Relaxed structures: amorphous Si50Al29Y21 oxide

A learned potential made each cell by melting and quenching, and DFT then relaxed it at 0 K.

A cell of the glass, with its volume free (Al11O63Si18Y7), relaxed in r2SCAN+rVV10:
99
Lattice="10.6637 0 0 0 10.6637 0 0 0 10.6637" pbc="T T T"
Si 10.564 0.195 0.322
O 4.497 5.198 0.343
O 1.528 0.156 0.545
O 6.576 10.079 0.474
Y 8.124 2.32 0.705
Si 1.549 6.767 0.711
O 1.295 5.222 0.835
O 3.114 7.23 1.037
O 5.628 7.271 1.133
O 8.122 5.917 1.35
Si 4.398 6.266 1.541
O 9.604 0.519 1.603
O 9.547 3.466 1.842
Al 0.476 4.168 1.953
O 1.013 7.632 2.018
Y 2.609 9.502 2.118
Si 6.561 10.39 2.058
O 6.676 1.303 2.22
O 7.032 3.727 2.212
O 1.519 2.853 2.291
O 4.16 2.766 2.413
Al 8.495 4.675 2.621
O 5.123 9.851 2.653
O 7.774 9.622 2.789
Al 5.809 2.719 2.911
O 10.409 5.502 2.96
O 4.407 5.702 2.998
Y 7.421 7.34 2.965
Al 9.641 9.91 3.009
O 0.83 10.091 3.141
Si 2.791 2.646 3.227
O 9.603 8.069 3.296
Si 0.202 7.023 3.351
O 3.449 8.517 3.946
O 2.746 1.153 3.995
O 8.043 5.565 4.081
Si 4.936 9.131 4.14
O 2.587 3.802 4.464
O 5.956 7.93 4.463
Al 0.971 0.509 4.569
O 1.296 6.892 4.559
O 9.742 0.026 4.653
O 5.6 2.536 4.651
Y 3.437 6.331 4.742
O 0.553 2.149 5.046
O 5.189 10.218 5.294
Si 1.35 3.425 5.574
O 7.693 1.334 5.69
O 0.324 4.665 5.688
Si 6.57 2.499 5.935
O 9.908 7.313 5.865
Si 8.835 0.257 5.962
O 1.707 10.385 6.008
Y 3.767 1.028 6.117
Y 8.729 5.221 6.183
O 8.149 9.456 6.319
Al 0.75 6.356 6.397
O 7.212 3.836 6.454
O 4.441 7.178 6.571
O 2.335 2.894 6.836
O 2.448 5.643 6.767
Si 8.932 8.08 6.891
Y 5.893 8.769 6.981
O 5.58 1.963 7.132
O 7.64 7.139 7.111
O 1.926 7.885 7.227
O 9.739 0.608 7.251
Si 2.132 9.528 7.322
O 3.734 9.811 7.414
Si 3.223 6.817 7.593
O 9.913 3.128 7.84
O 10.413 5.863 7.855
O 9.852 8.602 8.116
Si 9.521 1.699 8.421
Si 2.725 3.202 8.457
O 4.136 3.993 8.57
O 5.885 0 8.708
Al 6.279 1.679 8.725
O 1.507 10.026 8.706
Al 10.531 4.442 8.835
O 3.066 1.682 8.964
O 8.005 1.672 8.971
O 3.755 6.771 9.076
O 1.482 3.897 9.168
O 5.822 8.323 9.287
Si 10.1 8.097 9.625
O 6.625 5.551 9.727
Al 2.601 0.218 9.752
O 10.272 1.364 9.867
Al 5.272 4.162 9.863
O 8.806 7.178 9.948
O 9.105 4.507 9.984
Al 5.301 6.82 9.99
O 0.864 7.397 10.048
Si 5.488 9.76 9.972
O 6.06 2.67 10.161
Si 8.172 5.766 10.393
O 3.968 10.013 10.534
O 10.004 9.4 10.575

A cell of the glass, with its volume free (Al10O63Si18Y8), relaxed in r2SCAN+rVV10:
99
Lattice="10.6895 0 0 0 10.6895 0 0 0 10.6895" pbc="T T T"
O 8.464 1.801 0.103
O 4.662 7.738 0.05
O 1.679 9.975 0.077
Y 4.938 1.454 0.312
Si 7.71 3.282 0.297
O 9.274 9.836 0.605
Al 0.895 8.484 0.967
Al 7.657 9.266 1.024
O 6.476 10.556 1.318
Al 2.833 4.941 1.621
Si 4.147 7.466 1.572
O 2.626 8.104 1.595
Y 9.957 0.984 1.689
Al 2.489 1.931 1.738
O 7.879 3.92 1.766
O 10.385 7.508 1.815
O 3.431 0.467 1.91
O 4.242 5.949 2.028
O 3.431 3.348 2.104
O 0.942 2.053 2.408
O 7.842 8.2 2.393
O 5.674 1.988 2.465
O 4.788 8.559 2.621
Al 2.923 9.639 2.58
Si 6.619 0.745 2.694
O 1.067 9.602 2.732
O 1.607 5.382 2.797
Si 9.19 7.413 2.835
O 8.15 1.184 2.962
Si 8.328 4.37 3.254
O 8.814 5.943 3.396
O 9.523 3.429 3.702
Y 4.803 3.544 3.94
O 6.527 10.462 4.045
Si 0.187 9.428 4.122
O 10.002 0.111 4.155
O 6.969 4.382 4.191
O 9.814 8.151 4.236
Al 5.307 9.21 4.165
O 3.592 9.911 4.307
Y 0.843 3.169 4.366
Si 2.009 5.694 4.361
Al 8.38 0.754 4.723
O 2.84 4.323 4.736
O 2.803 7.058 4.655
O 4.488 1.698 4.935
O 1.843 1.231 5.03
Si 3.327 0.683 5.178
O 0.614 5.54 5.22
O 1.128 9.309 5.429
O 7.865 2.184 5.652
O 5.346 8.34 5.7
Al 6.997 4.695 5.973
O 7.114 6.486 6.104
O 10.502 2.357 6.19
O 5.315 4.098 6.176
Y 9.623 6.528 6.172
Y 3.011 8.385 6.24
O 8.723 10.64 6.306
O 8.751 4.431 6.405
Si 9.011 2.828 6.611
Y 0.411 0.304 6.723
O 3.426 10.661 6.663
Si 6.395 7.735 6.821
O 6.043 0.049 6.992
O 7.604 8.725 7.321
Si 7.53 10.401 7.391
O 10.604 7.934 7.476
Al 4.636 0.634 7.775
Si 5.187 3.809 7.784
O 6.737 4.426 8.016
O 4.88 2.285 8.202
O 8.905 2.366 8.165
O 2.071 6.174 8.163
O 5.493 7.56 8.188
O 8.572 6.438 8.43
O 2.296 8.94 8.37
O 1.858 0.884 8.551
O 4.123 4.718 8.565
Al 1.177 7.559 8.62
O 1.692 3.563 8.686
O 10.12 10.641 8.668
O 7.791 0.197 8.926
Si 2.582 4.913 9.051
Si 7.661 5.309 9.101
Y 9.233 8.603 9.217
Si 9.204 1.22 9.306
Si 2.467 10.221 9.393
O 4.086 10.622 9.373
Si 1.494 2.19 9.519
Si 5.927 7.443 9.794
O 8.513 4.308 10.015
O 6.501 5.968 10.05
O 0.009 1.9 10.105
O 0.398 7.773 10.113
O 7.127 8.462 10.22
O 6.195 3.06 10.56
O 2.476 5.169 10.629
O 2.635 2.088 10.663
